Relaxed surfaces of PdAg2Se (Cmcm)

Miller indices refer to the conventional cell with roughly a = 8.2 Å, b = 6.2 Å, c = 5.8 Å. A slab's termination, or an adsorbate's site, needn't be the most stable one. Unless it was free, the lattice is the bulk crystal's, which may come from another functional.

A (110) slab (8 Ag, 4 Pd and 4 Se atoms), relaxed in RPBE:
16
Lattice="5.2553 0 0 0 5.9663 0 0 0 24.5631" pbc="T T F"
Ag 0.529 1.492 7.8
Se 3.124 1.492 7.808
Ag 1.567 4.475 9.345
Pd 3.961 0.026 9.632
Pd 3.961 2.957 9.632
Ag 1.385 1.492 10.465
Se 4.934 4.475 11.31
Ag 3.907 1.492 12.169
Ag 2.388 4.475 12.394
Se 1.36 1.492 13.253
Ag 4.91 4.475 14.098
Pd 2.333 3.009 14.931
Pd 2.333 5.94 14.931
Ag 4.728 1.492 15.218
Ag 0.51 4.475 16.763
Se 3.17 4.475 16.755

A (110) slab with O added as an adsorbate (8 Ag, 1 O, 4 Pd and 4 Se atoms), relaxed in RPBE with the first 10 atoms held:
17
Lattice="5.2553 0 0 0 5.9663 0 0 0 24.5631" pbc="T T F"
Ag 0.529 1.492 6.55
Se 3.124 1.492 6.558
Ag 1.567 4.475 8.095
Pd 3.961 0.026 8.382
Pd 3.961 2.957 8.382
Ag 1.385 1.492 9.215
Se 4.934 4.475 10.06
Ag 3.907 1.492 10.919
Ag 2.388 4.475 11.144
Se 1.36 1.492 12.003
Ag 4.904 4.844 12.932
Pd 1.927 3.179 13.721
Pd 2.397 0.063 13.825
Ag 4.488 2.047 13.785
Ag 4.839 5.892 15.591
Se 2.582 4.46 15.714
O 1.255 5.023 16.703

A (110) slab with O added as an adsorbate (8 Ag, 1 O, 4 Pd and 4 Se atoms), relaxed in RPBE with the first 10 atoms held:
17
Lattice="5.2553 0 0 0 5.9663 0 0 0 24.5631" pbc="T T F"
Ag 0.529 1.492 6.55
Se 3.124 1.492 6.558
Ag 1.567 4.475 8.095
Pd 3.961 0.026 8.382
Pd 3.961 2.957 8.382
Ag 1.385 1.492 9.215
Se 4.934 4.475 10.06
Ag 3.907 1.492 10.919
Ag 2.388 4.475 11.144
Se 1.36 1.492 12.003
Ag 4.765 4.461 12.858
Pd 2.158 3.052 13.76
Pd 2.169 5.897 13.756
O 1.301 1.49 15.081
Ag 4.906 0.031 15.276
Ag 4.902 2.941 15.292
Se 2.903 4.473 15.715

A (110) slab with O2H added as an adsorbate (8 Ag, 1 H, 2 O, 4 Pd and 4 Se atoms), relaxed in RPBE with the first 10 atoms held:
19
Lattice="5.2553 0 0 0 5.9663 0 0 0 24.5631" pbc="T T F"
Ag 0.529 1.492 6.55
Se 3.124 1.492 6.558
Ag 1.567 4.475 8.095
Pd 3.961 0.026 8.382
Pd 3.961 2.957 8.382
Ag 1.385 1.492 9.215
Se 4.934 4.475 10.06
Ag 3.907 1.492 10.919
Ag 2.388 4.475 11.144
Se 1.36 1.492 12.003
Ag 5.134 4.519 13.08
Pd 2.512 0.002 13.597
Pd 2.44 3.025 13.585
Ag 4.916 1.621 14.183
Se 3.381 4.449 15.34
Ag 0.796 4.919 15.831
O 5.234 1.127 16.386
H 1.707 1.874 16.826
O 0.794 2.101 17.101

A (110) slab with O2H added as an adsorbate (8 Ag, 1 H, 2 O, 4 Pd and 4 Se atoms), relaxed in RPBE with the first 10 atoms held:
19
Lattice="5.2553 0 0 0 5.9663 0 0 0 24.5631" pbc="T T F"
Ag 0.529 1.492 6.55
Se 3.124 1.492 6.558
Ag 1.567 4.475 8.095
Pd 3.961 0.026 8.382
Pd 3.961 2.957 8.382
Ag 1.385 1.492 9.215
Se 4.934 4.475 10.06
Ag 3.907 1.492 10.919
Ag 2.388 4.475 11.144
Se 1.36 1.492 12.003
Ag 5.161 4.532 12.924
Pd 2.686 0.058 13.516
Pd 2.433 3.056 13.577
Ag 4.94 1.888 14.425
Se 3.502 4.467 15.272
Ag 0.9 4.947 15.588
O 0.648 1.121 16.405
O 5.005 1.244 17.555
H 0.405 1.441 18.252

A (110) slab (8 Ag, 4 Pd and 4 Se atoms), relaxed in RPBE with the first 10 atoms held:
16
Lattice="5.2553 0 0 0 5.9663 0 0 0 24.5631" pbc="T T F"
Ag 0.529 1.492 6.55
Se 3.124 1.492 6.558
Ag 1.567 4.475 8.095
Pd 3.961 0.026 8.382
Pd 3.961 2.957 8.382
Ag 1.385 1.492 9.215
Se 4.934 4.475 10.06
Ag 3.907 1.492 10.919
Ag 2.388 4.475 11.144
Se 1.36 1.492 12.003
Ag 4.87 4.342 12.868
Pd 2.276 3.003 13.707
Pd 2.289 5.924 13.698
Ag 4.687 1.425 13.947
Ag 0.35 4.855 15.525
Se 3.023 4.466 15.566
